Relaxed structures from a DFT study of interstitial O in a stack of amorphous HfO2 between Ti3AlC(001) electrodes

They can include metastable forms and reference structures, such as a clean host or a free molecule. Learned potentials proposed many of the starting structures, and made any amorphous part.

A periodic cell (Al24C16Hf63O127Ti56, net moment 0.9 μB), relaxed in r2SCAN:
286
Lattice="11.7866 0 0 0 11.7866 0 0.6227 -0.4848 26.7096" pbc="T T T"
Al 4.41 2.071 0.043
Ti 1.784 8.065 0.003
Al 1.628 10.828 0.034
Al 7.41 11.087 0.021
Al 10.223 2.506 0.074
Al 7.408 5.144 0.242
Al 4.494 7.932 0.236
Ti 11.627 6.899 1.683
Ti 8.987 9.556 1.743
Ti 3.078 3.568 1.822
Ti 8.875 0.786 1.94
C 10.322 5.205 1.908
Ti 2.926 0.619 2.025
Ti 5.899 0.739 1.953
C 1.512 2.206 1.987
Ti 0.263 3.938 1.957
C 4.446 5.148 2.041
Ti 8.894 6.668 2.031
C 7.445 8.116 1.955
Ti 5.998 9.593 1.995
Ti 0.102 9.671 2.002
C 4.457 10.989 1.987
C 10.364 11.096 2
C 7.4 2.236 2.06
Ti 2.7 6.325 2.059
C 1.522 8.141 2.051
Ti 11.788 0.816 2.228
Ti 5.95 3.686 2.171
Ti 8.945 3.692 2.167
Ti 5.931 6.631 2.227
Ti 3.075 9.437 2.234
O 0.811 5.836 3.057
Al 10.328 8.196 4.05
Ti 7.409 2.06 4.135
Al 4.479 2.151 4.114
Ti 1.609 2.303 4.079
Al 10.363 2.261 4.12
Ti 4.351 5.023 4.138
Al 7.471 5.133 4.107
Ti 10.729 5.363 4.058
Ti 1.307 7.733 4.115
Al 4.491 8.049 4.113
Ti 7.502 8.281 4.052
Al 1.522 11.036 4.103
Ti 10.205 11.036 4.088
Ti 4.606 11.07 4.099
Al 7.42 11.066 4.097
Al 1.681 4.953 4.431
Ti 5.962 6.609 5.973
Ti 8.938 6.66 6.029
Ti 3.049 9.499 6.011
Ti 2.99 0.672 6.142
Ti 11.778 0.804 6.061
C 1.551 2.181 6.13
Ti 8.971 3.628 6.122
Ti 5.993 3.659 6.138
C 10.386 5.168 6.113
C 7.422 8.093 6.121
Ti 11.824 9.561 6.099
C 7.424 2.191 6.215
C 4.514 5.101 6.242
Ti 2.997 6.537 6.236
C 1.543 8.088 6.171
C 4.47 10.999 6.203
C 10.367 11.069 6.166
Ti 5.911 0.733 6.329
Ti 11.895 3.705 6.325
Ti 5.991 9.597 6.255
Ti 8.856 9.617 6.296
Ti 8.854 0.707 6.367
Ti 3.146 3.52 6.399
Ti 11.888 6.607 6.46
Al 7.465 5.207 7.942
Al 4.577 7.926 7.99
Al 1.478 11.058 7.955
Al 1.716 5.069 8.121
Al 10.295 8.104 8.053
Ti 1.519 2.044 8.18
Al 4.439 1.983 8.249
Al 10.382 2.237 8.217
Ti 10.167 5.21 8.193
Ti 7.432 7.909 8.203
Ti 1.782 8.456 8.2
Al 7.324 11.099 8.243
Ti 7.41 2.428 8.292
Ti 4.87 5.04 8.33
Ti 4.204 10.893 8.321
Ti 10.41 10.935 8.275
O 4.083 1.099 9.936
O 1.643 5.289 9.935
Hf 11.932 6.901 9.933
O 6.717 11.19 9.961
O 1.273 2.243 10.102
O 10.54 2.617 10.061
O 10.664 5.302 10.091
Hf 3.391 6.557 10.224
O 7.415 8.088 10.244
O 4.191 10.064 10.158
O 10.209 10.786 10.242
O 7.326 2.404 10.287
O 4.742 4.953 10.617
O 1.868 8.045 10.595
Hf 6.559 6.146 10.789
Hf 9.338 8.962 10.777
Hf 11.259 0.69 10.867
Hf 0.268 3.946 10.866
O 1.355 11.581 10.943
Hf 5.952 1.017 11.011
Hf 5.951 9.524 11.06
O 4.997 7.534 11.167
Hf 2.48 9.95 11.187
O 8.288 5.231 11.419
O 10.926 7.909 11.408
Hf 2.687 1.576 11.46
Hf 8.708 3.145 11.657
O 9.543 1.327 11.839
O 0.394 5.853 11.994
O 8.09 10.088 12.02
O 4.541 2.414 12.093
O 2.157 3.583 12.14
O 5.397 11.169 12.174
O 10.575 3.951 12.388
Hf 10.056 6.051 12.439
O 8.733 7.641 12.514
O 0.792 1.6 12.588
O 3.085 6.308 12.584
O 2.972 -0.063 12.747
O 7.142 1.06 12.665
Hf 4.127 4.3 12.681
O 10.989 11.385 12.687
O 3.667 9.192 12.758
O 1.117 9.523 12.835
O 6.181 8.686 12.925
Hf 8.965 -0.155 13.032
O 5.755 5.652 12.986
Hf 1.119 7.495 12.975
O 7.582 3.478 13.271
Hf 4.613 7.515 13.461
Hf 1.019 11.46 13.547
Hf 7.882 8.725 13.94
O 11.188 7.05 13.995
Hf 4.58 10.816 13.985
Hf 1.048 3.085 14.056
O 9.137 5.54 14.342
O 9.547 9.947 14.253
Hf 6.779 1.878 14.491
O 2.974 3.994 14.494
O 8.704 1.03 14.626
Hf 7.045 5.018 14.59
O 6.822 10.595 14.574
O 5.431 3.518 14.687
O 4.845 0.965 14.759
O 11.243 2.3 14.791
O 2.05 7.583 14.766
O 6.899 7.198 14.941
O 2.058 1.559 15.015
O 4.647 8.952 15.16
O 2.722 10.724 15.209
O 0.714 4.93 15.265
O 4.333 6.49 15.324
O 11.99 11.123 15.363
Hf 10.666 5.898 15.658
Hf 3.82 2.529 15.773
O 7.955 3.229 15.757
Hf 2.563 5.676 15.88
Hf 10.585 9.806 15.948
Hf 9.817 1.977 16.032
Hf 2.816 8.885 16.122
O 8.589 8.977 16.338
Hf 7.548 10.831 16.435
O 6.795 0.92 16.476
O 9.555 -0.278 16.55
O 10.248 4.004 16.599
O 6.616 5.251 16.641
O 11.118 7.84 16.633
Hf 5.785 7.507 16.676
Hf 1.667 0.078 16.819
O 3.483 4.317 16.991
O 9.182 6.275 17.033
O 2.009 7.088 17.338
O 6.155 9.654 17.253
O 1.362 9.815 17.292
O 11.519 1.055 17.37
O 2.253 2.06 17.433
Hf 8.406 4.434 17.402
O 4.927 2.376 17.593
O 3.651 -0.189 17.681
O 3.949 8.692 17.854
O 8.963 1.926 18.006
O 4.737 6.376 17.964
Hf 9.102 8.001 18.124
O 10.438 9.766 18.139
O 7.125 7.394 18.28
Hf 6.899 1.499 18.373
Hf 5.032 4.409 18.399
Hf 0.467 8.341 18.403
O 7.867 11.425 18.512
Hf 9.904 0.029 18.599
Hf 0.564 2.437 18.714
O 6.999 3.536 18.697
Hf 4.924 10.327 18.729
O 1.637 0.302 19.142
Hf 3.521 1.465 19.054
O 11.813 4.305 19.087
O 8.955 4.962 19.302
Hf 3.326 7.111 19.279
O 10.705 7.252 19.381
O 5.434 0.497 19.496
O 10.868 1.572 19.823
O 3.539 5.179 19.788
O 1.466 7.408 19.876
O 2.048 2.746 20.003
O 8.49 8.584 19.988
O 4.811 2.981 20.096
O 6.094 5.355 20.121
O 0.467 9.681 20.066
Hf 10.676 5.339 20.235
O 6.187 9.583 20.196
Hf 6.739 7.395 20.295
O 3.561 9.97 20.285
O 9.379 -0.359 20.657
O 7.67 1.929 20.73
Hf 7.661 4.092 20.669
O 4.688 7.612 20.702
Hf 1.84 10.981 20.942
O 3.446 0.877 21.122
Hf 9.634 1.546 21.344
O 9.677 3.695 21.434
O 8.081 6.138 21.415
Hf 8.011 10.035 21.352
Hf 4.548 4.791 21.544
Hf 11.595 8.36 21.509
Hf 5.361 1.521 21.585
O 0.826 0.756 21.813
O 11.3 6.241 21.912
Hf 1.921 2.448 21.98
Hf 4.806 9.447 21.951
O 6.177 11.331 22.069
O 6.291 3.491 22.219
O 6.864 8.414 22.27
O 9.788 8.893 22.269
O 3.748 3.137 22.483
O 1.385 7.719 22.518
O 0.586 3.852 22.575
O 3.078 5.66 22.6
O 0.614 10.126 22.597
O 3.167 10.545 22.766
O 5.693 6.036 22.853
O 10.521 1.695 23.106
Hf 7.54 6.644 23.289
O 8.341 10.72 23.28
Hf 1.144 5.825 23.363
O 4.012 8.252 23.377
Hf 10.432 3.835 23.56
O 5.096 1.324 23.654
O 8.454 4.67 23.656
Hf 12.076 0.246 23.781
O 2.158 1.523 23.9
Hf 1.996 9.008 23.937
Hf 6.864 -0.069 24.194
Hf 6.889 3.564 24.285
Hf 4.154 6.427 24.293
Hf 9.647 9.335 24.287
Hf 3.634 -0.073 24.59
O 7.717 1.779 24.582
O 11.326 5.342 24.565
O 11.457 8.376 24.634
O 5.303 10.508 24.566
Hf 3.615 2.936 24.689
O 5.016 4.431 24.652
O 8.459 7.705 24.697
O 10.649 11.003 24.682
O 2.292 4.518 24.796
O 2.178 7.069 24.79
O 1.687 10.89 24.914
O 10.386 3.129 25.382
O 11.963 1.051 25.718
Al 11.291 7.942 26.413
Ti 10.931 4.764 26.521
Ti 1.867 1.539 26.646
Al 2.162 4.558 26.623
Ti 7.846 7.462 26.584
Ti 5.105 10.209 26.594
Ti 7.97 1.83 26.69
Ti 5.394 4.685 26.682
Ti 11.079 11.037 26.653
